Relaxed structures: amorphous SiO2/HfO2 with an oxide layer of 75% La and 25% Gd

Each slab has the added oxide between SiO2 below and HfO2 above. Learned potentials melted, quenched and relaxed it. DFT then relaxed only its middle, for up to 12 steps.

A slab (Gd2Hf24La6O108Si24), relaxed in r2SCAN:
164
Lattice="10.5 0 0 0 10.5 0 0 0 30" pbc="T T F"
O 3.771 7.743 5.47
O 9.585 5.311 5.574
O 9.933 0.17 5.748
O 9.465 2.635 5.697
O 1.26 6.575 5.747
O 1.648 9.165 5.848
O 5.697 9.625 5.751
O 7.476 1.032 6.111
O 9.752 8.157 6.127
O 6.062 6.858 6.242
Si 2.315 7.725 6.167
Si 10.224 6.617 6.312
Si 5.131 8.196 6.257
O 4.958 1.707 6.448
Si 9.016 1.282 6.465
Si 9.757 3.975 6.502
Si 0.182 9.459 6.464
Si 6.038 0.501 6.574
O 5.662 4.224 6.816
O 0.708 3.971 7.219
Si 4.71 3.021 7.386
O 3.136 3.356 7.414
Si 5.891 5.716 7.416
O 8.655 4.036 7.691
O 2.402 7.455 7.777
O 4.741 8.423 7.828
O 9.818 6.382 7.883
O 0.458 9.829 8.04
O 6.136 0.165 8.133
O 9.345 1.273 8.085
Si 1.774 3.389 8.284
O 4.539 5.926 8.307
O 7.151 5.95 8.405
Si 8.667 5.42 8.524
Si 3.788 7.325 8.584
O 1.317 1.88 8.715
Si 0.189 0.711 8.874
O 5.104 2.772 8.93
O 1.818 4.344 9.607
Si 6.515 10.417 9.681
O 7.623 9.311 9.985
O 8.985 5.163 10.061
O 3.709 7.725 10.127
O 7.003 1.341 10.422
O 0.049 0.345 10.456
O 5.077 10.091 10.457
O 2.466 9.958 10.659
Si 3.848 9.151 10.878
Gd 4.752 3.03 10.968
Si 1.718 4.27 11.263
Si 1.086 10.114 11.499
Si 9.191 4.617 11.561
O 2.722 3.112 11.709
O 0.148 3.798 11.664
La 8.47 8.104 11.698
O 5.511 4.849 11.82
Si 7.525 1.778 11.895
O 8.232 3.294 11.907
O 1.904 5.678 12.02
O 6.329 7.731 12.094
O 0.505 8.733 12.114
O 9.167 5.919 12.463
O 3.855 8.749 12.48
O 6.029 1.986 12.618
O 8.52 0.802 12.666
O 1.445 0.585 12.775
Si 5.203 8.002 13.174
Si 5.399 5.171 13.371
La 10.159 2.201 13.618
La 1.806 7.251 13.561
O 4.47 6.552 13.65
O 4.793 3.811 14.109
Si 5.532 2.35 14.177
O 6.788 5.456 14.163
O 5.732 8.943 14.336
Hf 2.527 0.679 14.471
O 4.45 1.227 14.595
O 1.744 2.416 14.876
O 6.919 2.384 14.96
O 2.93 9.291 15.236
O 0.629 0.184 15.464
Si 7.282 5.956 15.625
O 8.745 6.61 15.582
O 9.59 3.094 15.7
O 0.926 7.496 15.866
O 6.184 6.972 16.291
La 5.201 9.335 16.4
Hf 1.351 9.284 16.592
Hf 7.871 2.567 16.676
O 7.403 4.685 16.739
Gd 0.806 2.275 16.873
O 6.461 0.87 17.123
O 2.616 0.421 17.321
La 9.88 6.26 17.443
O 9.321 1.298 17.513
O 1.292 4.167 18.274
O 4.492 7.962 18.431
O 0.343 9.251 18.392
La 5.994 6.182 18.462
O 7.468 2.776 18.695
O 8.152 7.282 18.699
O 3.846 5.084 18.802
O 1.431 6.694 18.84
O 4.457 2.316 18.915
Si 2.251 5.3 19.048
Hf 6.266 1.094 19.069
O 0.977 1.608 19.119
Hf 9.729 0.438 19.29
Hf 2.988 0.841 19.254
O 7.747 10.227 19.484
O 4.796 10.335 19.578
O 9.6 4.385 19.987
O 2.443 9.67 20.191
Hf 0.707 3.254 20.344
Hf 0.949 8.226 20.309
Hf 4.266 8.507 20.315
Hf 4.316 3.634 20.395
O 6.127 4.632 20.367
Hf 8.151 8.362 20.362
Hf 7.836 3.562 20.477
O 2.285 4.598 20.558
O 6.175 7.649 20.718
O 9.879 9.572 20.701
O 9.547 1.946 20.795
O 2.756 2.117 20.865
O 6.27 2.08 20.899
O 9.749 7.142 20.881
O 2.748 7.289 20.913
O 0.934 3.203 22.486
O 4.44 3.202 22.479
O 7.938 3.203 22.482
O 0.939 8.453 22.496
O 4.441 8.454 22.496
O 7.942 8.456 22.497
O 0.938 0.676 22.683
O 4.439 0.674 22.682
O 7.939 0.675 22.69
O 0.94 5.927 22.683
O 4.44 5.928 22.679
O 7.939 5.93 22.684
Hf 2.689 1.792 22.966
Hf 6.188 1.79 22.968
Hf 9.688 1.793 22.971
Hf 2.69 7.045 22.977
Hf 6.189 7.045 22.976
Hf 9.69 7.046 22.978
Hf 0.939 4.456 24.07
Hf 4.439 4.455 24.064
Hf 7.937 4.454 24.068
Hf 0.939 9.71 24.078
Hf 4.438 9.709 24.079
Hf 7.939 9.707 24.082
O 2.69 3.163 24.435
O 6.188 3.161 24.437
O 9.685 3.163 24.443
O 2.689 8.415 24.45
O 2.689 0.359 24.5
O 6.185 0.356 24.503
O 9.69 0.358 24.504
O 2.69 5.603 24.497
O 6.186 5.602 24.497
O 9.688 5.603 24.498
O 6.19 8.413 24.452
O 9.692 8.415 24.453

A slab (Gd2Hf24La6O108Si24), relaxed in r2SCAN:
164
Lattice="10.5 0 0 0 10.5 0 0 0 29" pbc="T T F"
O 0.125 0.099 5.024
O 0.422 7.996 5.082
O 2.744 9.601 5.231
O 8.546 9.056 5.328
O 8.246 1.367 5.449
Si 1.164 9.407 5.49
O 7.656 3.997 5.633
O 8.871 6.288 5.591
Si 9.131 0.048 5.731
Si 9.46 7.758 5.812
O 4.395 0.877 6.181
O 6.388 6.367 6.168
O 4.925 8.612 6.246
Si 7.792 2.586 6.438
Si 7.702 5.45 6.367
Si 3.871 9.848 6.416
O 3.899 6.18 6.888
Si 5.206 7.167 6.929
O 3.931 3.467 6.992
O 6.352 2.299 7.092
O 1.158 9.436 7.101
Si 4.771 2.083 7.224
O 9.624 7.905 7.447
O 9.299 10.493 7.36
O 8.867 2.793 7.649
Si 3.706 4.853 7.824
Si 10.282 9.322 7.908
O 7.91 5.144 7.973
O 3.472 9.816 8.004
O 2.251 5.004 8.523
O 5.641 7.363 8.494
O 4.45 1.598 8.737
Si 8.786 3.986 8.76
O 10.309 4.438 8.956
O 4.718 5.006 9.143
Si 4.323 10.487 9.204
O 5.863 9.936 9.278
O 0.194 9.445 9.452
Si 1.168 4.826 9.709
Si 5.413 6.384 9.79
O 8.431 10.305 10.134
O 8.206 3.506 10.183
Si 6.865 0.141 10.389
O 6.759 5.883 10.535
O 3.555 0.076 10.586
O 6.326 1.618 10.552
O 1.902 3.662 10.605
O 0.778 6.109 10.633
Si 9.752 9.606 10.768
La 4.35 2.628 11.075
O 4.556 7.026 11.074
O 9.581 8.065 11.329
Si 8.68 3.293 11.74
O 10.275 3.26 11.707
O 6.679 9.817 11.8
Si 0.287 7.089 11.851
O 10.466 10.417 11.966
Si 6.732 5.316 12.07
Si 1.307 3.335 12.192
O 5.702 4.108 12.33
O 1.656 7.808 12.43
O 2.254 2.051 12.525
O 8.172 4.698 12.503
O 8.129 2.058 12.597
La 2.348 10.097 12.567
Si 4.825 7.279 12.705
O 4.737 1.082 12.838
O 1.935 4.62 12.914
Si 5.646 10.264 12.934
O 6.321 6.63 12.998
O 4.719 8.891 13.062
O 10.328 6.391 13.261
O 3.83 6.622 13.802
Hf 1.805 6.212 14.043
La 9.615 0.576 14.132
Gd 6.581 2.641 14.196
O 0.41 2.86 14.179
O 6.556 0.16 14.255
O 1.339 0.113 14.644
O 4.704 3.462 14.905
La 2.723 2.264 15.042
O 8.584 2.752 15.311
O 4.064 0.124 15.367
La 8.94 6.947 15.397
Si 10.095 3.323 15.526
O 2.408 4.941 15.515
O 9.575 9.153 15.563
Si 5.617 0.069 15.698
O 1.107 7.142 15.73
Gd 4.633 5.364 15.898
O 10.192 4.885 15.993
O 6.823 5.962 16.249
O 6.271 9.201 16.233
O 6.106 1.501 16.341
O 0.463 2.367 16.594
La 1.136 9.28 16.683
Hf 1.522 5.592 17.276
O 3.323 6.61 17.576
O 5.525 4.129 17.745
O 2.852 3.842 17.794
O 2.477 0.724 17.881
O 8.315 7.472 17.862
O 7.967 0.516 17.972
O 7.995 3.854 18.042
Hf 6.698 2.25 18.135
Hf 6.922 9.129 18.073
Hf 1.484 2.454 18.348
Hf 6.876 5.721 18.263
O 0.556 7.021 18.346
O 5.785 7.559 18.529
O 0.463 4.328 18.607
O 5.428 10.281 18.618
O 10.389 9.477 18.87
Hf 3.807 0.446 19.415
O 5.161 2.182 19.387
Hf 4.162 3.989 19.404
Hf 3.999 7.184 19.409
Hf 9.565 7.629 19.402
Hf 9.204 0.416 19.514
O 10.428 1.99 19.511
Hf 9.31 3.805 19.518
O 5.407 5.555 19.763
O 8.408 5.715 19.843
O 3.107 9.058 19.861
O 7.94 2.174 19.966
O 2.741 2.258 19.987
O 2.837 5.6 19.984
O 8.055 9.155 19.959
O 4.02 0.402 21.58
O 9.273 0.403 21.592
O 4.021 3.909 21.585
O 9.272 3.905 21.593
O 4.02 7.402 21.582
O 9.273 7.4 21.592
O 1.494 0.402 21.778
O 6.745 0.403 21.782
O 1.491 3.905 21.772
O 6.746 3.904 21.782
O 1.49 7.399 21.778
O 6.744 7.403 21.784
Hf 2.61 2.154 22.06
Hf 7.863 2.153 22.072
Hf 2.611 5.653 22.065
Hf 7.862 5.655 22.076
Hf 2.608 9.151 22.062
Hf 7.861 9.153 22.074
Hf 0.028 0.401 23.173
Hf 5.271 0.402 23.166
Hf 0.028 3.902 23.174
Hf 5.274 3.903 23.17
Hf 0.026 7.4 23.176
Hf 5.27 7.402 23.17
O 3.978 2.154 23.534
O 9.232 2.153 23.547
O 3.976 5.662 23.543
O 3.977 9.154 23.535
O 9.233 9.154 23.545
O 1.175 2.155 23.589
O 6.419 2.153 23.594
O 1.175 5.648 23.596
O 6.418 5.651 23.598
O 9.23 5.659 23.552
O 1.176 9.15 23.595
O 6.419 9.153 23.598

A slab (Gd2Hf24La6O108Si24), relaxed in r2SCAN:
164
Lattice="10.5 0 0 0 10.5 0 0 0 29" pbc="T T F"
O 7.008 1.477 5.156
O 7.602 4.289 5.189
O 7.91 9.407 5.241
O 3.692 1.853 5.356
O 8.846 6.849 5.414
O 3.615 4.779 5.456
O 2.352 7.379 5.532
O 5.194 10.15 5.56
O 0.074 8.82 5.764
Si 6.789 10.482 5.8
Si 7.038 2.917 5.926
O 2.514 9.981 5.858
Si 9.007 8.393 5.967
Si 3.836 0.393 6.11
Si 3.943 3.288 6.111
Si 7.943 5.652 6.061
Si 2.973 6.073 6.279
Si 1.629 8.667 6.252
O 6.534 6.389 6.373
O 5.534 3.272 6.466
O 1.665 5.462 7.03
O 8.116 2.613 7.092
O 2.869 3.189 7.34
O 4.109 6.675 7.285
O 8.678 5.124 7.425
O 6.96 10.434 7.421
O 0.127 3.354 7.644
O 8.649 8.45 7.565
O 3.984 0.674 7.715
Si 5.672 6.67 7.705
Si 1.584 4.051 7.808
Si 9.042 3.619 7.939
O 1.655 8.47 7.878
Si 7.398 9.168 8.341
O 6.181 8.06 8.4
O 5.913 5.393 8.673
Si 3.586 0.508 9.295
O 8.293 3.86 9.41
O 1.773 4.081 9.413
Si 1.595 8.534 9.469
Si 7.314 5.198 9.723
O 8.21 6.581 9.741
O 2.172 10.148 9.705
O 0.014 8.266 9.836
O 7.506 9.694 9.841
O 3.278 1.931 10.029
O 4.831 10.273 9.988
O 2.603 7.581 10.207
Si 2.809 3.471 10.537
Si 9.511 7.174 10.581
Si 6.14 9.67 10.78
O 3.897 4.554 10.901
O 10.309 5.88 11.081
O 6.87 4.97 11.298
O 5.835 8.238 11.369
La 4.098 6.821 11.656
O 6.531 0.342 11.839
O 1.866 3.07 11.829
O 8.926 8.016 11.863
La 1.303 0.669 11.979
O 5.95 2.857 12.578
O 0.942 8.696 12.571
Si 6.362 4.421 12.746
La 0.31 4.598 12.731
O 9.97 2.257 12.831
Si 6.166 1.331 13.016
Si 9.892 8.659 13.003
O 9.486 10.271 13.17
O 5.136 5.288 13.299
O 2.012 5.772 13.731
Si 9.211 1.255 13.81
O 4.158 8.633 13.758
O 1.955 0.217 13.942
O 4.883 0.81 13.858
O 7.538 1.358 13.965
O 7.464 4.544 14.003
O 9.71 7.847 14.386
Si 4.788 9.826 14.634
Gd 3.632 4.793 14.823
La 1.993 8.127 14.784
O 6.354 9.751 15.137
O 9.544 1.48 15.375
La 7.685 7.817 15.592
Si 7.282 4.529 15.688
O 3.351 2.85 15.824
La 1.879 1.078 15.922
O 3.552 6.623 15.945
O 3.905 9.911 16.018
Hf 7.494 0.898 16.12
O 7.009 2.988 16.17
O 5.921 5.335 16.21
O 8.55 5.506 16.16
O 8.548 9.746 16.388
O 0.842 9.216 16.667
O 6.003 0.726 17.577
Hf 4.617 6.413 17.587
O 6.004 8.086 17.611
Gd 4.571 2.665 17.672
O 8.782 7.761 17.919
Hf 9.935 9.767 17.888
O 3.266 0.878 18.014
O 0.531 1.103 17.968
O 8.516 1.177 17.967
O 0.544 4.299 17.981
O 3.605 4.677 18.011
Hf 9.586 5.88 18.093
O 3.449 8.011 18.122
Hf 4.56 9.715 18.113
O 8.477 4.196 18.239
Hf 9.89 2.696 18.573
O 0.76 6.609 18.942
O 6.084 6.064 19.183
Hf 7.247 7.979 19.349
O 6.106 2.728 19.367
Hf 2.145 4.439 19.43
Hf 1.94 0.926 19.546
Hf 7.158 0.908 19.47
O 0.821 9.593 19.487
Hf 7.105 4.413 19.627
Hf 2.055 7.964 19.553
O 6.011 9.668 19.61
O 8.522 9.677 19.789
O 0.815 2.685 19.93
O 3.284 2.745 19.861
O 8.572 6.148 19.921
O 3.136 6.18 20.044
O 3.34 9.767 19.964
O 8.548 2.56 20.086
O 2.137 0.942 21.604
O 7.387 0.925 21.603
O 2.138 4.436 21.597
O 7.387 4.426 21.598
O 2.137 7.944 21.601
O 7.387 7.928 21.601
O 4.666 0.933 21.796
O 9.916 0.935 21.799
O 4.666 4.433 21.793
O 9.916 4.433 21.799
O 4.666 7.936 21.795
O 9.914 7.938 21.8
Hf 3.551 2.684 22.082
Hf 8.802 2.682 22.085
Hf 3.554 6.185 22.079
Hf 8.804 6.182 22.084
Hf 3.55 9.685 22.086
Hf 8.8 9.685 22.088
Hf 0.887 0.938 23.19
Hf 6.136 0.928 23.188
Hf 0.892 4.435 23.185
Hf 6.139 4.428 23.183
Hf 0.889 7.938 23.187
Hf 6.137 7.928 23.186
O 2.185 2.691 23.559
O 4.99 2.681 23.61
O 7.431 2.677 23.556
O 10.241 2.687 23.615
O 2.187 6.188 23.551
O 4.994 6.182 23.607
O 7.436 6.172 23.556
O 10.247 6.187 23.61
O 2.182 9.689 23.561
O 4.989 9.681 23.614
O 7.431 9.673 23.562
O 10.239 9.69 23.616

A slab (Gd2Hf24La6O108Si24), relaxed in r2SCAN:
164
Lattice="10.5 0 0 0 10.5 0 0 0 30" pbc="T T F"
O 0.666 5.363 5.483
O 9.705 2.914 5.565
O 4.953 0.424 5.923
O 2.442 7.147 5.852
O 10.183 0.298 5.992
O 7.594 1.298 6.003
O 0.193 8.203 6.089
O 2.316 9.972 6.089
Si 9.18 1.547 6.341
Si 10.303 4.247 6.298
O 4.221 5.457 6.331
Si 0.956 6.766 6.306
O 5.508 2.968 6.459
Si 6.073 1.426 6.605
O 6.653 5.391 6.596
O 4.506 8.368 6.551
Si 0.749 9.684 6.555
Si 3.874 9.891 6.626
O 9.153 5.271 6.757
Si 3.725 6.947 6.788
Si 5.353 4.503 6.976
O 0.578 3.699 7.62
Si 7.882 5.614 7.602
O 9.308 1.839 7.94
O 0.909 6.389 7.905
O 6.154 0.969 8.171
O 0.769 9.697 8.188
O 3.804 10.355 8.19
O 7.91 7.113 8.252
O 3.369 6.848 8.385
O 5.13 4.514 8.597
Si 10.492 2.656 8.715
O 7.689 4.542 8.823
Si 4.909 0.551 9.14
O 1.204 1.643 9.093
Si 2.011 6.292 9.091
Si 1.003 0.065 9.521
Si 6.342 4.72 9.685
O 2.18 4.764 9.653
O 4.327 1.918 9.844
Si 7.958 7.088 9.948
O 9.803 3.219 10.07
O 1.382 7.215 10.283
O 6.614 6.187 10.356
O 5.278 10.148 10.42
O 10.161 10.432 10.448
O 2.191 9.968 10.459
O 9.381 6.504 10.597
O 7.658 8.516 10.646
O 6.177 3.588 10.766
Si 4.847 2.777 11.147
Si 2.111 4.161 11.177
Si 0.355 6.605 11.411
O 3.611 3.737 11.587
O 1.203 2.906 11.656
Si 10.051 3.034 11.683
Si 5.111 0.129 11.979
O 1.317 5.357 11.95
Si 9.987 0.092 12.054
Si 2.33 9.679 12.062
O 5.441 1.694 12.21
Si 7.503 8.822 12.253
O 9.592 1.626 12.374
O 3.609 0.043 12.539
O 9.357 4.153 12.566
O 8.769 9.732 12.636
O 2.606 8.227 12.705
O 6.109 9.584 12.694
O 0.922 10.196 12.742
O 0.009 7.254 12.846
O 5.59 4.641 13.11
O 7.337 7.456 13.063
La 4.987 6.9 13.692
La 8.738 5.848 13.938
Si 5.886 4.022 14.55
Hf 1.424 7.886 14.453
O 2.98 6.393 14.66
O 10.277 8.87 15.042
O 6.881 2.823 15.146
O 6.565 5.402 15.181
O 4.492 3.506 15.274
O 10.184 4.655 15.434
O 7.279 9.644 15.426
La 2.145 4.282 15.595
O 2.51 9.028 15.624
O 1.11 2.149 15.825
La 9.319 2.559 15.801
O 4.51 0.644 16.012
O 5.27 7.729 16.038
O 1.073 6.737 16.251
O 8.654 6.926 16.3
Hf 8.847 9.028 16.304
Hf 5.421 2.326 16.728
Hf 5.708 9.68 16.683
La 2.191 0.428 16.872
Gd 3.215 7.26 16.973
O 9.293 0.423 17.059
Gd 6.622 6.256 17.2
O 3.564 5.046 17.304
Hf 10.111 5.814 17.271
O 8.72 4.282 17.566
O 6.381 0.849 17.74
O 6.146 4.026 17.836
O 0.952 4.472 17.996
O 7.413 8.604 17.969
O 4.264 9.201 18.109
O 0.734 9.648 18.329
O 4.206 2.406 18.402
O 9.912 7.176 18.937
Hf 9.683 0.565 18.962
O 0.717 1.756 18.989
Hf 4.372 4.475 18.997
O 4.969 6.492 18.99
O 2.445 7.201 19.12
O 8.207 1.906 19.363
Hf 7.871 3.992 19.354
O 7.586 6.066 19.362
Hf 0.945 3.557 19.697
Hf 0.964 8.304 19.729
Hf 7.996 7.923 19.755
Hf 4.257 8.181 19.821
La 5.803 1.324 19.933
O 6.032 3.819 20.306
O 2.757 4.157 20.273
O 9.669 4.202 20.319
O 6.13 9.145 20.315
O 9.473 9.43 20.271
O 2.667 9.353 20.411
O 0.888 7.997 21.947
O 0.88 2.746 21.965
O 4.383 2.743 21.961
O 7.881 2.747 21.96
O 4.383 7.995 21.958
O 7.882 7.997 21.951
O 0.886 0.026 22.144
O 0.888 5.271 22.15
O 7.886 5.274 22.148
O 4.387 0.022 22.157
O 7.884 0.025 22.151
O 4.385 5.271 22.151
Hf 2.636 4.156 22.444
Hf 6.135 4.157 22.439
Hf 9.634 4.159 22.445
Hf 2.635 9.408 22.436
Hf 6.136 9.409 22.441
Hf 9.635 9.412 22.43
Hf 0.884 1.491 23.545
Hf 4.386 1.494 23.546
Hf 7.885 1.496 23.544
Hf 0.888 6.748 23.534
Hf 4.387 6.742 23.541
Hf 7.886 6.747 23.536
O 2.635 2.788 23.92
O 6.133 2.788 23.915
O 9.628 2.792 23.922
O 2.63 8.04 23.911
O 6.138 8.037 23.913
O 9.636 8.043 23.901
O 2.631 0.345 23.965
O 6.138 0.346 23.972
O 9.637 0.348 23.962
O 2.638 5.598 23.966
O 6.136 5.596 23.964
O 9.637 5.602 23.964

A slab (Gd2Hf24La6O108Si24), relaxed in r2SCAN:
164
Lattice="10.5 0 0 0 10.5 0 0 0 30" pbc="T T F"
O 6.724 8.22 5.346
O 9.567 7.525 5.367
O 1.742 6.793 5.823
O 4.538 7.1 5.867
Si 8.147 7.855 6.135
Si 0.199 6.823 6.345
Si 5.357 8.448 6.284
O 7.968 3.675 6.516
O 10.166 5.298 6.595
Si 3.17 6.574 6.595
O 4.016 9.436 6.626
O 6.979 1.038 6.808
O 5.403 3.307 6.796
O 3.407 5.007 6.847
O 8.493 9.266 6.917
O 7.877 6.436 6.98
Si 6.842 2.643 7.144
Si 8.683 5.002 7.201
O 6.141 8.973 7.641
Si 7.304 10.127 7.629
O 0.11 7.643 7.747
Si 4.506 4.257 7.762
O 3.148 7.397 8
Si 3.329 9.028 8.075
O 1.824 9.548 8.324
O 5.345 5.358 8.676
O 6.963 2.756 8.754
O 3.683 3.305 8.774
O 8.854 4.557 8.775
Si 0.592 8.653 8.911
O 7.638 0.006 9.155
O 9.391 1.949 9.401
O 4.172 9.455 9.39
O 10.077 9.801 9.395
Si 8.327 3.209 9.527
Si 9.032 0.407 9.89
Si 5.08 6.234 10.04
O 5.794 7.664 9.993
O 3.769 1.259 10.204
O 1.079 7.661 10.168
Si 3.842 2.834 10.325
O 3.481 6.287 10.418
Si 4.305 10.358 10.69
O 7.872 3.634 11.029
O 5.283 3.014 11.096
Si 2.112 6.803 11.146
O 5.949 5.506 11.197
O 5.842 10.077 11.2
O 2.701 3.447 11.252
Si 6.195 8.448 11.391
O 8.934 0.356 11.473
Si 6.404 4.055 11.674
O 1.267 5.52 11.787
O 7.681 8.067 11.753
O 3.371 9.992 11.941
O 2.425 7.693 12.449
O 5.053 7.992 12.482
Si 2.16 4.278 12.55
La 9.34 6.846 12.618
Si 3.621 8.696 12.913
Si 9.326 10.381 12.982
O 9.881 8.9 13.231
O 6.455 3.963 13.26
O 1.195 3.266 13.362
O 3.303 4.911 13.434
O 10.412 0.939 13.53
O 7.839 0.026 13.744
La 5.775 1.826 13.921
Si 0.281 2.306 14.32
O 3.678 9.178 14.396
O 8.637 5.983 14.537
O 9.428 3.082 14.637
O 4.202 2.693 15.082
La 4.777 5.013 15.222
Si 7.474 9.883 15.216
O 6.907 8.389 15.392
O 6.196 0.294 15.701
O 1.025 1.861 15.713
Hf 8.457 4.406 15.741
O 6.914 3.018 15.777
O 8.73 10.13 16.182
Gd 4.672 9.029 16.31
O 0.588 8.137 16.483
La 8.775 7.437 16.649
O 3.256 7.372 16.66
Gd 2.879 2.419 16.838
O 10.03 5.085 16.797
O 7.06 5.553 16.857
O 3.369 0.157 17.003
O 3.495 4.625 16.953
La 0.319 10.476 17.234
Si 1.862 7.677 17.354
La 6.96 1.633 17.528
O 8.449 3.664 18.442
O 1.531 6.485 18.487
O 1.947 8.91 18.512
O 1.717 3.841 18.627
O 5.154 9.197 18.597
O 8.97 1.102 18.712
O 1.818 1.221 18.738
O 4.961 1.412 18.745
O 5.266 3.925 18.694
Hf 10.482 4.959 18.738
O 9.017 8.83 18.66
O 8.761 6.197 18.769
Hf 3.542 5.122 18.914
Hf 6.889 5.141 18.923
O 5.21 6.458 18.884
Hf 3.544 10.409 19.064
Hf 5.388 7.973 20.216
Hf 8.856 10.209 20.178
Hf 1.665 2.498 20.264
Hf 5.12 2.62 20.329
Hf 8.686 2.632 20.268
O 10.411 3.646 20.332
Hf 8.839 7.442 20.292
O 3.424 3.677 20.405
Hf 1.717 7.799 20.354
O 6.939 3.647 20.497
O 3.502 8.916 20.539
O 7.257 8.866 20.507
O 3.22 6.347 20.632
O 7.281 1.066 20.717
O 0.085 6.294 20.652
O 7.028 6.35 20.693
O 10.409 8.866 20.701
O 10.342 1.124 20.816
O 3.459 1.164 20.78
O 1.741 2.292 22.396
O 5.252 2.293 22.394
O 8.746 2.299 22.394
O 1.749 7.542 22.389
O 5.244 7.544 22.391
O 8.745 7.547 22.388
O 1.747 5.012 22.585
O 5.245 5.014 22.581
O 8.746 5.019 22.589
O 1.744 10.264 22.586
O 5.245 10.266 22.59
O 8.745 10.27 22.585
Hf 3.495 0.879 22.877
Hf 6.995 0.885 22.878
Hf 10.494 0.884 22.878
Hf 3.496 6.13 22.872
Hf 6.995 6.133 22.871
Hf 10.497 6.131 22.872
Hf 1.745 3.545 23.979
Hf 5.246 3.547 23.976
Hf 8.745 3.546 23.98
Hf 1.744 8.792 23.975
Hf 5.244 8.793 23.977
Hf 8.744 8.797 23.973
O 3.497 2.25 24.346
O 3.495 7.498 24.347
O 6.994 7.501 24.346
O 10.497 7.5 24.343
O 6.999 2.252 24.354
O 10.492 2.251 24.355
O 3.496 4.692 24.402
O 6.993 4.695 24.4
O 10.496 4.694 24.403
O 3.492 9.94 24.405
O 6.995 9.943 24.403
O 10.493 9.942 24.402

A slab (Gd2Hf24La6O108Si24), relaxed in r2SCAN:
164
Lattice="10.5 0 0 0 10.5 0 0 0 29" pbc="T T F"
O 8.241 4.316 5.042
O 5.349 4.508 5.174
O 0.232 5.026 5.161
O 10.277 2.437 5.563
O 2.716 5.594 5.575
O 0.695 7.567 5.631
Si 9.689 3.949 5.747
O 0.072 10.287 5.81
Si 6.854 4.629 5.856
O 8.18 1.117 6.003
Si 1.188 6.043 5.978
O 2.595 9.152 5.99
Si 3.985 4.705 6.1
O 5.634 1.477 6.223
O 3.477 3.138 6.338
Si 0.996 9.025 6.298
Si 9.772 1.103 6.361
O 6.851 6.189 6.366
O 5.046 8.304 6.803
Si 7.044 1.832 6.918
Si 4.295 1.884 7.035
O 6.988 3.467 7.008
Si 3.743 9.258 7.139
Si 5.669 6.847 7.305
O 3.729 0.395 7.353
O 9.613 4.097 7.374
O 4.532 5.652 7.35
O 0.929 5.877 7.589
O 0.747 9.041 7.909
O 9.845 1.242 8.013
O 7.288 1.22 8.414
O 4.702 2.615 8.42
Si 10.188 5.199 8.413
O 3.22 8.6 8.532
O 8.946 6.193 8.697
O 6.398 7.083 8.73
Si 8.713 1.366 9.16
Si 1.733 8.925 9.197
Si 7.782 6.877 9.547
O 0.226 4.547 9.788
O 8.799 2.802 9.882
Si 4.536 2.701 10.046
O 1.629 10.361 9.968
O 1.284 7.667 10.149
O 8.248 8.315 10.057
O 8.968 0.269 10.301
O 3.12 1.963 10.408
O 4.556 4.213 10.57
Si 10.012 3.435 10.739
O 5.766 1.896 10.763
O 7.484 5.95 10.848
Si 1.834 1.164 10.945
O 0.57 2.248 11.12
Si 8.216 9.567 11.058
O 6.689 10 11.393
Si 1.944 7.222 11.597
O 3.393 7.978 11.567
Si 6.22 0.983 12.012
O 9.295 4.201 11.99
La 4.85 5.827 11.989
O 2.279 5.732 12.126
Si 8.141 5.353 12.26
O 2.001 0.565 12.433
O 9.101 9.194 12.373
O 0.873 7.804 12.739
O 4.967 0.774 13.027
O 7.407 1.422 13.021
O 9.016 6.561 12.98
O 6.813 5.036 13.059
Gd 3.63 9.522 13.109
Si 9.81 7.991 13.214
O 3.858 7.163 14.201
La 0.63 1.171 14.293
O 5.678 9.033 14.318
O 1.789 3.104 14.669
La 1.917 5.526 14.651
O 9.716 8.284 14.779
O 2.268 9.733 14.779
La 6.523 0.696 14.978
Si 5.051 7.76 15.148
O 6.117 6.642 15.547
O 8.97 1.822 15.714
O 3.624 4.592 15.927
La 8.513 6.588 15.958
O 4.252 1.168 16.168
O 7.816 4.402 16.173
O 0.201 5.357 16.259
O 1.59 1.148 16.416
Hf 2.879 2.812 16.385
O 4.451 8.551 16.484
Hf 2.978 10.075 16.55
Si 8.226 2.922 16.642
O 6.742 2.298 17.084
La 5.566 4.996 17.374
O 1.574 3.339 17.893
O 9.194 3.119 18.015
O 6.917 6.987 17.989
O 4.173 2.949 18.149
O 1.625 9.691 18.053
O 6.629 10.094 18.123
Gd 0.226 1.294 18.228
Hf 0.358 5.038 18.274
O 1.504 6.724 18.258
O 9.461 6.691 18.263
O 9.47 9.899 18.3
O 4.28 6.692 18.354
O 4.128 10.177 18.37
Hf 5.433 1.295 18.475
Hf 5.465 8.363 18.559
Hf 0.276 8.302 18.791
O 7.041 4.744 19.436
O 1.81 1.365 19.743
O 6.973 1.538 19.738
Hf 8.009 6.594 19.711
Hf 8.063 10.124 19.723
Hf 2.91 3.201 19.784
Hf 2.927 6.54 19.802
Hf 8.198 3.179 19.871
O 1.692 4.845 19.87
Hf 2.788 10.092 19.887
O 6.927 8.387 20.034
O 9.445 1.383 20.212
O 9.514 4.84 20.153
O 1.664 8.377 20.221
O 4.224 8.411 20.241
O 4.306 1.383 20.252
O 4.149 4.825 20.279
O 9.423 8.32 20.293
O 3.061 3.123 21.893
O 8.31 3.117 21.894
O 3.059 6.619 21.893
O 8.309 6.621 21.893
O 3.058 10.117 21.892
O 8.309 10.12 21.894
O 0.34 3.118 22.089
O 5.588 3.119 22.091
O 0.338 6.614 22.09
O 5.588 6.62 22.088
O 0.336 10.117 22.09
O 5.589 10.119 22.09
Hf 4.477 1.368 22.374
Hf 9.725 1.369 22.376
Hf 4.474 4.869 22.376
Hf 9.725 4.866 22.377
Hf 4.474 8.37 22.375
Hf 9.724 8.366 22.375
Hf 1.812 3.118 23.48
Hf 7.062 3.118 23.48
Hf 1.812 6.615 23.48
Hf 7.06 6.619 23.479
Hf 1.811 10.116 23.477
Hf 7.063 10.118 23.481
O 3.109 1.37 23.845
O 8.356 4.869 23.848
O 0.667 1.368 23.903
O 5.917 1.368 23.905
O 8.359 1.371 23.851
O 0.665 4.866 23.906
O 3.108 4.871 23.852
O 5.915 4.87 23.904
O 0.668 8.366 23.9
O 3.109 8.368 23.85
O 5.917 8.371 23.902
O 8.36 8.369 23.852
